Relaxed structures from a DFT study of Ca on Au's site at the intrinsic stacking fault on (111) in Au (Fm-3m)

They can include metastable forms, forms that only their symmetry keeps from distorting, and reference structures, such as a clean host or a free molecule. Many lattices were held, and may come from another functional. Learned potentials proposed many of the starting structures, and made any amorphous part.

A periodic cell with the fault and a point defect at one site (131 Au and 1 Ca atoms), relaxed in r2SCAN:
132
Lattice="8.7537 -5.054 0 0 10.108 0 0 0 26.2549" pbc="T T T"
Au 4.375 -0.841 2.348
Au 1.459 4.209 2.348
Au 7.297 4.213 2.348
Au 8.753 -3.369 2.355
Au 7.296 -0.841 2.355
Au 2.919 1.685 2.355
Au 5.836 1.684 2.355
Au 8.753 1.685 2.355
Au 4.376 4.213 2.355
Au 2.919 6.739 2.355
Au 5.835 6.738 2.355
Au 1.459 9.265 2.355
Au 7.292 -4.209 4.731
Au 5.822 -1.677 4.723
Au 8.75 -1.683 4.731
Au 1.459 0.842 4.729
Au 4.38 0.845 4.731
Au 7.295 0.842 4.741
Au 2.921 3.37 4.731
Au 5.849 3.377 4.723
Au 1.459 5.881 4.723
Au 4.377 5.896 4.741
Au 0.001 8.42 4.731
Au 2.917 8.42 4.731
Au 4.365 -2.521 7.123
Au 7.27 -2.513 7.086
Au 0.001 0.001 7.103
Au 2.917 0.001 7.103
Au 5.825 0.007 7.123
Au 1.459 2.526 7.103
Au 4.402 2.541 7.086
Au 7.306 2.533 7.123
Au -0.001 5.041 7.123
Au 2.919 5.041 7.123
Au 5.846 5.061 7.123
Au 1.459 7.552 7.086
Au 8.733 -3.357 9.469
Au 5.817 -3.347 9.495
Au 4.342 -0.822 9.521
Au 7.266 -0.837 9.495
Au 2.939 1.697 9.469
Au 5.854 1.707 9.495
Au 1.459 4.171 9.521
Au 4.405 4.217 9.495
Au 7.33 4.232 9.521
Au 0.01 6.711 9.495
Au 2.908 6.711 9.495
Au 1.459 9.241 9.469
Au 7.256 -4.186 11.903
Au 5.813 -1.671 11.903
Au 8.712 -1.663 11.903
Ca 1.459 0.842 11.921
Au 7.295 0.842 11.901
Au 4.416 0.868 11.903
Au 2.959 3.391 11.903
Au 5.859 3.383 11.903
Au 1.459 5.87 11.903
Au 4.377 5.896 11.901
Au 0.002 8.377 11.903
Au 2.916 8.377 11.903
Au 5.814 -3.35 14.321
Au 4.34 -0.821 14.302
Au 7.268 -0.833 14.321
Au 5.857 1.704 14.321
Au 1.459 4.169 14.302
Au 4.404 4.221 14.321
Au 7.332 4.233 14.302
Au 0.006 6.71 14.321
Au 2.912 6.71 14.321
Au 8.722 -3.351 14.356
Au 2.949 1.703 14.356
Au 1.459 9.229 14.356
Au 2.929 -1.691 16.73
Au 5.836 -1.685 16.704
Au 1.459 0.842 16.714
Au 4.388 0.836 16.73
Au 7.295 0.842 16.715
Au 0 3.383 16.73
Au 2.918 3.383 16.73
Au 5.836 3.369 16.704
Au 8.742 3.363 16.73
Au 1.459 5.896 16.704
Au 4.377 5.896 16.715
Au 7.283 5.89 16.73
Au 4.384 -2.529 19.1
Au 7.294 -2.527 19.095
Au 0.001 0.001 19.096
Au 2.917 0.001 19.096
Au 5.841 -0.005 19.1
Au 1.459 2.526 19.096
Au 4.377 2.527 19.095
Au 7.288 2.525 19.1
Au 5.831 5.049 19.1
Au 0.002 5.061 19.1
Au 2.916 5.061 19.1
Au 1.459 7.58 19.095
Au 5.838 -3.371 21.476
Au 1.459 -0.843 21.474
Au 4.377 -0.842 21.472
Au 7.297 -0.843 21.476
Au 0 1.685 21.474
Au 2.918 1.685 21.474
Au 5.834 1.683 21.476
Au 1.459 4.211 21.472
Au 4.374 4.211 21.476
Au 7.295 4.212 21.472
Au 0 6.741 21.476
Au 2.918 6.741 21.476
Au 1.459 0.842 23.847
Au 2.919 -1.684 23.854
Au 5.835 -1.684 23.852
Au 4.377 0.841 23.854
Au 7.295 0.842 23.852
Au 0.001 3.37 23.854
Au 2.917 3.37 23.854
Au 5.836 3.37 23.852
Au 8.753 3.37 23.854
Au 1.459 5.896 23.852
Au 4.377 5.896 23.852
Au 7.294 5.895 23.854
Au 4.377 -2.528 26.231
Au 7.294 -2.527 26.229
Au 0.002 0.001 26.229
Au 2.915 0.001 26.229
Au 5.836 0 26.231
Au 1.459 2.524 26.229
Au 4.377 2.527 26.229
Au 7.295 2.526 26.231
Au -0.001 5.054 26.231
Au 2.919 5.054 26.231
Au 5.835 5.054 26.231
Au 1.459 7.58 26.229

A periodic cell with the fault and a point defect at one site (131 Au and 1 Ca atoms), relaxed in r2SCAN:
132
Lattice="8.7537 -5.054 0 0 10.108 0 0 0 26.2549" pbc="T T T"
Au 8.751 -3.368 2.348
Au 4.377 -0.846 2.348
Au 7.282 -0.835 2.336
Au 2.918 1.685 2.345
Au 5.839 1.686 2.348
Au 1.456 4.213 2.348
Au 4.38 4.213 2.348
Au 7.308 4.219 2.336
Au 2.918 6.723 2.336
Au 1.459 9.262 2.348
Au 5.836 -3.369 2.354
Au 0 6.739 2.354
Au 7.304 -4.205 4.737
Au 5.825 -1.68 4.737
Au 8.728 -1.67 4.701
Au 1.461 0.843 4.72
Au 4.375 0.843 4.72
Au 7.286 0.849 4.737
Au 2.918 3.367 4.72
Au 5.862 3.384 4.701
Au 1.457 5.885 4.737
Au 4.378 5.885 4.737
Au 0.011 8.428 4.737
Au 2.918 8.393 4.701
Au 7.28 -2.509 7.112
Au 0.027 0.016 7.13
Au 2.918 -0.026 7.086
Au 5.808 0.016 7.13
Au 8.731 0.004 7.112
Au 1.437 2.54 7.086
Au 4.399 2.54 7.086
Au 7.31 2.545 7.112
Au 2.918 5.022 7.13
Au 5.859 5.058 7.112
Au 1.467 7.559 7.112
Au 4.369 7.559 7.112
Au 5.836 -3.369 9.507
Au 8.72 -3.368 9.511
Au 4.393 -0.873 9.511
Au 7.295 -0.842 9.51
Ca 2.918 1.685 9.53
Au 5.87 1.686 9.511
Au 1.441 4.241 9.511
Au 4.395 4.241 9.511
Au 7.295 4.212 9.51
Au 0 6.739 9.507
Au 2.918 6.739 9.51
Au 1.443 9.235 9.511
Au 2.918 -1.65 11.908
Au 5.859 -1.694 11.913
Au 7.314 0.827 11.913
Au 0.03 3.352 11.908
Au 5.806 3.352 11.908
Au 8.73 3.36 11.913
Au 1.463 5.921 11.913
Au 4.373 5.921 11.913
Au 7.275 5.881 11.913
Au 1.424 0.822 11.952
Au 4.412 0.822 11.952
Au 2.918 3.41 11.952
Au 5.836 -3.369 14.322
Au 8.743 -3.36 14.342
Au 4.374 -0.857 14.342
Au 7.288 -0.839 14.313
Au 2.918 1.685 14.32
Au 5.847 1.694 14.342
Au 1.445 4.216 14.342
Au 4.391 4.216 14.342
Au 7.301 4.215 14.313
Au 0 6.739 14.322
Au 2.918 6.731 14.313
Au 1.462 9.251 14.342
Au 5.84 -1.686 16.716
Au 8.749 -1.682 16.721
Au 1.46 0.843 16.713
Au 4.375 0.843 16.713
Au 7.298 0.84 16.716
Au 2.918 3.368 16.713
Au 5.841 3.372 16.721
Au 8.75 3.368 16.716
Au 1.459 5.9 16.716
Au 4.377 5.9 16.716
Au 7.291 5.894 16.716
Au 2.918 8.418 16.721
Au 4.378 -2.526 19.095
Au 7.295 -2.528 19.095
Au 0 0 19.089
Au 2.918 0 19.092
Au 5.836 0 19.089
Au 1.459 2.527 19.092
Au 4.377 2.527 19.092
Au 7.294 2.526 19.095
Au 0.001 5.054 19.095
Au 2.918 5.054 19.089
Au 5.834 5.054 19.095
Au 1.458 7.582 19.095
Au 5.836 -3.369 21.47
Au 1.458 -0.842 21.47
Au 4.378 -0.842 21.47
Au 7.294 -0.842 21.47
Au 0 1.683 21.47
Au 2.918 1.685 21.466
Au 5.836 1.683 21.47
Au 1.46 4.213 21.47
Au 4.376 4.213 21.47
Au 7.295 4.212 21.47
Au 0 6.739 21.47
Au 2.918 6.738 21.47
Au 7.294 -4.211 23.848
Au 2.918 -1.684 23.845
Au 5.836 -1.686 23.848
Au 1.461 0.843 23.845
Au 4.375 0.843 23.845
Au 7.296 0.843 23.848
Au 0 3.369 23.845
Au 2.918 3.367 23.845
Au 5.835 3.369 23.845
Au 1.458 5.897 23.848
Au 4.378 5.897 23.848
Au 0 8.422 23.848
Au 4.378 -2.526 26.225
Au 7.295 -2.528 26.225
Au 0.004 0.002 26.219
Au 2.918 -0.001 26.226
Au 5.832 0.002 26.219
Au 1.458 2.527 26.226
Au 4.378 2.527 26.226
Au 7.295 2.526 26.225
Au 2.918 5.049 26.219
Au 0.001 5.054 26.225
Au 5.835 5.054 26.225
Au 1.458 7.581 26.225

A periodic cell with the fault and a point defect at one site (131 Au and 1 Ca atoms), relaxed in r2SCAN:
132
Lattice="8.7537 -5.054 0 0 10.108 0 0 0 26.2549" pbc="T T T"
Au 5.809 -3.354 2.316
Au 1.458 -0.841 2.334
Au 0 1.683 2.334
Au 2.945 1.7 2.316
Au 7.296 4.212 2.334
Au 0 6.707 2.316
Au 7.293 -0.854 2.354
Au 4.368 -0.835 2.354
Au 5.847 1.689 2.354
Au 1.461 4.2 2.354
Au 4.386 4.219 2.354
Au 2.907 6.743 2.354
Au 7.27 -4.198 4.696
Au 2.891 -1.669 4.746
Au 5.812 -1.68 4.73
Au 7.303 0.82 4.73
Au 1.483 0.856 4.696
Au 4.393 0.86 4.73
Au 0 3.338 4.746
Au 2.941 3.374 4.73
Au 5.863 3.385 4.746
Au 1.451 5.874 4.73
Au 4.361 5.914 4.73
Au 0 8.395 4.696
Au 4.377 -2.527 7.128
Au 7.278 -2.498 7.127
Ca 0 0 7.129
Au 2.952 0 7.127
Au 5.836 0 7.127
Au 4.377 2.527 7.128
Au 7.278 2.498 7.127
Au 1.476 2.556 7.127
Au 0 5.054 7.128
Au 2.918 5.054 7.127
Au 5.802 5.054 7.127
Au 1.476 7.552 7.127
Au 5.864 -3.385 9.508
Au 4.394 -0.861 9.525
Au 7.302 -0.819 9.525
Au 2.89 1.668 9.508
Au 5.811 1.679 9.525
Au 1.451 4.235 9.525
Au 4.36 4.193 9.525
Au 2.942 6.733 9.525
Au 0 6.771 9.508
Au 1.485 -0.857 9.556
Au 0 1.714 9.556
Au 7.269 4.197 9.556
Au 7.298 -4.214 11.928
Au 2.947 -1.701 11.948
Au 5.85 -1.689 11.911
Au 1.455 0.84 11.928
Au 4.366 0.832 11.911
Au 7.291 0.856 11.911
Au 0 3.403 11.948
Au 2.904 3.365 11.911
Au 5.807 3.353 11.948
Au 1.462 5.91 11.911
Au 4.387 5.886 11.911
Au 0 8.428 11.928
Au 5.833 -3.368 14.32
Au 1.461 -0.843 14.324
Au 4.382 -0.839 14.328
Au 7.289 -0.839 14.328
Au 0 1.687 14.324
Au 2.921 1.686 14.32
Au 5.836 1.678 14.328
Au 1.465 4.215 14.328
Au 4.372 4.215 14.328
Au 7.293 4.211 14.324
Au 0 6.735 14.32
Au 2.918 6.732 14.328
Au 7.294 -4.211 16.709
Au 2.917 -1.684 16.709
Au 5.836 -1.686 16.714
Au 1.46 0.843 16.709
Au 4.376 0.843 16.714
Au 7.295 0.843 16.714
Au 0 3.369 16.709
Au 2.918 3.368 16.714
Au 5.836 3.37 16.709
Au 1.458 5.897 16.714
Au 4.378 5.896 16.714
Au 0 8.422 16.709
Au 4.377 -2.527 19.088
Au 7.296 -2.526 19.088
Au 0 0 19.082
Au 2.918 -0.001 19.088
Au 5.836 0 19.088
Au 1.458 2.528 19.088
Au 4.377 2.527 19.088
Au 7.294 2.527 19.088
Au 0 5.054 19.088
Au 2.918 5.054 19.088
Au 5.836 5.053 19.088
Au 1.46 7.581 19.088
Au 5.836 -3.369 21.463
Au 1.457 -0.841 21.463
Au 4.378 -0.842 21.465
Au 7.294 -0.842 21.465
Au 0 1.682 21.463
Au 2.918 1.685 21.463
Au 5.836 1.684 21.465
Au 1.46 4.212 21.465
Au 4.376 4.212 21.465
Au 7.297 4.213 21.463
Au 0 6.739 21.463
Au 2.918 6.738 21.465
Au 7.294 -4.211 23.843
Au 2.914 -1.682 23.835
Au 5.837 -1.684 23.842
Au 1.46 0.843 23.843
Au 4.377 0.841 23.842
Au 7.294 0.843 23.842
Au 0 3.365 23.835
Au 2.917 3.37 23.842
Au 5.84 3.371 23.835
Au 1.46 5.897 23.842
Au 4.377 5.895 23.842
Au 0 8.422 23.843
Au 4.363 -2.519 26.208
Au 7.291 -2.525 26.219
Au 0 0 26.216
Au 2.921 0.002 26.219
Au 5.836 0 26.226
Au 1.462 2.529 26.219
Au 4.391 2.535 26.208
Au 7.295 2.523 26.219
Au 0 5.038 26.208
Au 2.918 5.054 26.226
Au 5.833 5.056 26.219
Au 1.459 7.577 26.219

A periodic cell with the fault and a point defect at one site (131 Au and 1 Ca atoms), relaxed in r2SCAN:
132
Lattice="8.7537 -5.054 0 0 10.108 0 0 0 26.2549" pbc="T T T"
Au 5.836 -3.369 2.361
Au 8.719 -3.369 2.361
Au 4.394 -0.872 2.361
Au 7.295 -0.842 2.361
Ca 2.918 1.685 2.362
Au 5.87 1.685 2.361
Au 1.442 4.241 2.361
Au 4.394 4.241 2.361
Au 7.295 4.212 2.361
Au 0 6.739 2.361
Au 2.918 6.739 2.361
Au 1.442 9.236 2.361
Au 2.918 -1.655 4.743
Au 0.026 3.354 4.743
Au 5.81 3.354 4.743
Au 5.858 -1.689 4.759
Au 1.434 0.828 4.793
Au 4.401 0.828 4.793
Au 7.31 0.826 4.759
Au 2.918 3.398 4.793
Au 8.732 3.365 4.759
Au 1.466 5.917 4.759
Au 4.37 5.917 4.759
Au 7.28 5.879 4.759
Au 4.379 -2.517 7.135
Au 7.303 -2.534 7.135
Au 7.287 2.52 7.135
Au 0.01 5.05 7.135
Au 5.826 5.05 7.135
Au 1.457 7.591 7.135
Au 2.918 0.001 7.154
Au 5.862 -0.015 7.173
Au 1.46 2.526 7.154
Au 4.376 2.526 7.154
Au 8.727 5.039 7.173
Au 2.918 5.085 7.173
Au 5.836 -3.369 9.519
Au 8.751 -3.371 9.524
Au 7.308 -0.85 9.535
Au 4.38 -0.844 9.524
Au 2.918 1.685 9.526
Au 5.839 1.683 9.524
Au 1.459 4.215 9.524
Au 4.377 4.215 9.524
Au 7.281 4.204 9.535
Au 0 6.739 9.519
Au 2.918 6.754 9.535
Au 1.456 9.264 9.524
Au 7.295 -4.211 11.911
Au 2.918 -1.68 11.917
Au 5.835 -1.685 11.911
Au 1.458 0.842 11.909
Au 4.378 0.842 11.909
Au 7.295 0.843 11.911
Au 0.004 3.367 11.917
Au 2.918 3.37 11.909
Au 5.832 3.367 11.917
Au 1.458 5.896 11.911
Au 4.377 5.896 11.911
Au 0.001 8.423 11.911
Au 5.836 -3.369 14.311
Au 8.753 -3.372 14.314
Au 4.379 -0.842 14.314
Au 7.296 -0.843 14.312
Au 2.918 1.685 14.307
Au 5.837 1.682 14.314
Au 1.461 4.214 14.314
Au 4.375 4.214 14.314
Au 7.293 4.211 14.312
Au 0 6.739 14.311
Au 2.918 6.741 14.312
Au 1.456 9.266 14.314
Au 7.294 -4.212 16.7
Au 2.918 -1.684 16.697
Au 5.836 -1.686 16.7
Au 1.461 0.844 16.698
Au 4.375 0.844 16.698
Au 7.296 0.842 16.7
Au 0 3.369 16.697
Au 2.918 3.367 16.698
Au 5.835 3.369 16.697
Au 1.458 5.897 16.7
Au 4.377 5.897 16.7
Au 0 8.422 16.7
Au 4.377 -2.526 19.076
Au 7.295 -2.528 19.076
Au 0.003 0.002 19.07
Au 2.918 -0.001 19.078
Au 5.832 0.002 19.07
Au 1.458 2.527 19.078
Au 4.378 2.527 19.078
Au 7.294 2.526 19.076
Au 2.918 5.05 19.07
Au 0.001 5.054 19.076
Au 5.835 5.054 19.076
Au 1.458 7.582 19.076
Au 7.282 -0.835 21.442
Au 7.308 4.219 21.442
Au 2.918 6.723 21.442
Au 5.836 -3.369 21.458
Au 8.751 -3.368 21.453
Au 4.377 -0.846 21.453
Au 2.918 1.685 21.451
Au 5.839 1.686 21.453
Au 1.456 4.213 21.453
Au 4.38 4.213 21.453
Au 0 6.739 21.458
Au 1.459 9.262 21.453
Au 7.303 -4.205 23.842
Au 5.826 -1.681 23.842
Au 8.727 -1.669 23.804
Au 1.46 0.843 23.823
Au 4.376 0.843 23.823
Au 7.287 0.849 23.842
Au 2.918 3.368 23.823
Au 5.862 3.385 23.804
Au 1.457 5.886 23.842
Au 4.379 5.886 23.842
Au 0.01 8.427 23.842
Au 2.918 8.393 23.804
Au 7.28 -2.51 26.218
Au 0.026 0.015 26.234
Au 2.918 -0.028 26.184
Au 5.81 0.015 26.234
Au 8.732 0.004 26.218
Au 1.434 2.541 26.184
Au 4.401 2.541 26.184
Au 7.309 2.544 26.218
Au 2.918 5.024 26.234
Au 5.858 5.058 26.218
Au 1.466 7.56 26.218
Au 4.37 7.56 26.218

A periodic cell with the fault and a point defect at one site (131 Au and 1 Ca atoms), relaxed in r2SCAN:
132
Lattice="8.7537 -5.054 0 0 10.108 0 0 0 26.2549" pbc="T T T"
Au 5.863 -3.385 2.36
Au 1.484 -0.857 2.411
Au 4.392 -0.86 2.376
Au 7.302 -0.82 2.376
Au 0 1.714 2.411
Au 2.891 1.669 2.36
Au 5.813 1.68 2.376
Au 1.451 4.234 2.376
Au 4.362 4.194 2.376
Au 7.27 4.197 2.411
Au 2.941 6.734 2.376
Au 0 6.77 2.36
Au 7.296 -4.212 4.772
Au 2.945 -1.7 4.792
Au 5.846 -1.688 4.752
Au 1.458 0.842 4.772
Au 4.368 0.835 4.752
Au 7.293 0.853 4.752
Au 0 3.401 4.792
Au 2.907 3.366 4.752
Au 5.809 3.354 4.792
Au 1.461 5.907 4.752
Au 4.385 5.889 4.752
Au 0 8.425 4.772
Au 7.295 -2.524 7.142
Au 0 0 7.144
Au 2.921 -0.002 7.142
Au 5.836 0 7.136
Au 1.459 2.53 7.142
Au 7.292 2.525 7.142
Au 2.918 5.054 7.136
Au 5.833 5.052 7.142
Au 1.462 7.579 7.142
Au 4.391 -2.535 7.153
Au 4.363 2.519 7.153
Au 0 5.07 7.153
Au 5.839 -3.371 9.524
Au 1.46 -0.843 9.517
Au 4.377 -0.841 9.518
Au 7.294 -0.843 9.518
Au 0 1.686 9.517
Au 2.914 1.683 9.524
Au 5.837 1.684 9.518
Au 1.46 4.211 9.518
Au 4.377 4.213 9.518
Au 7.294 4.211 9.517
Au 0 6.743 9.524
Au 2.917 6.738 9.518
Au 7.296 -4.213 11.906
Au 2.918 -1.685 11.907
Au 5.836 -1.684 11.905
Au 1.457 0.841 11.906
Au 4.378 0.842 11.905
Au 7.294 0.842 11.905
Au 0 3.37 11.907
Au 2.918 3.37 11.905
Au 5.835 3.369 11.907
Au 1.46 5.896 11.905
Au 4.376 5.896 11.905
Au 0 8.425 11.906
Au 5.835 -3.369 14.304
Au 1.457 -0.841 14.305
Au 4.378 -0.842 14.307
Au 7.294 -0.842 14.307
Au 0 1.683 14.305
Au 2.918 1.685 14.304
Au 5.836 1.684 14.307
Au 1.46 4.212 14.307
Au 4.376 4.212 14.307
Au 7.296 4.213 14.305
Au 0 6.738 14.304
Au 2.918 6.738 14.307
Au 7.294 -4.211 16.695
Au 2.914 -1.683 16.687
Au 5.837 -1.684 16.693
Au 1.46 0.843 16.695
Au 4.377 0.841 16.693
Au 7.294 0.843 16.693
Au 0 3.365 16.687
Au 2.917 3.37 16.693
Au 5.839 3.371 16.687
Au 1.46 5.897 16.693
Au 4.377 5.895 16.693
Au 0 8.422 16.695
Au 4.363 -2.519 19.058
Au 7.292 -2.525 19.07
Au 0 0 19.068
Au 2.921 0.002 19.07
Au 5.836 0 19.075
Au 1.462 2.529 19.07
Au 4.391 2.535 19.058
Au 7.295 2.524 19.07
Au 0 5.038 19.058
Au 2.918 5.054 19.075
Au 5.833 5.056 19.07
Au 1.459 7.578 19.07
Au 5.809 -3.354 21.42
Au 1.458 -0.842 21.44
Au 0 1.683 21.44
Au 2.945 1.7 21.42
Au 7.296 4.212 21.44
Au 0 6.707 21.42
Au 7.293 -0.853 21.459
Au 4.368 -0.835 21.459
Au 5.846 1.688 21.459
Au 1.461 4.201 21.459
Au 4.385 4.219 21.459
Au 2.907 6.742 21.459
Au 7.27 -4.197 23.801
Au 5.813 -1.68 23.835
Au 7.302 0.82 23.835
Au 1.484 0.857 23.801
Au 4.392 0.86 23.835
Au 2.941 3.374 23.835
Au 1.451 5.874 23.835
Au 4.362 5.914 23.835
Au 0 8.394 23.801
Au 2.891 -1.669 23.851
Au 0 3.338 23.851
Au 5.863 3.385 23.851
Au 4.377 -2.527 26.233
Au 7.277 -2.497 26.233
Ca 0 0 26.233
Au 2.953 0 26.233
Au 5.836 0 26.233
Au 4.377 2.527 26.233
Au 7.277 2.497 26.233
Au 1.476 2.557 26.233
Au 0 5.054 26.233
Au 2.918 5.054 26.233
Au 5.801 5.054 26.233
Au 1.476 7.551 26.233
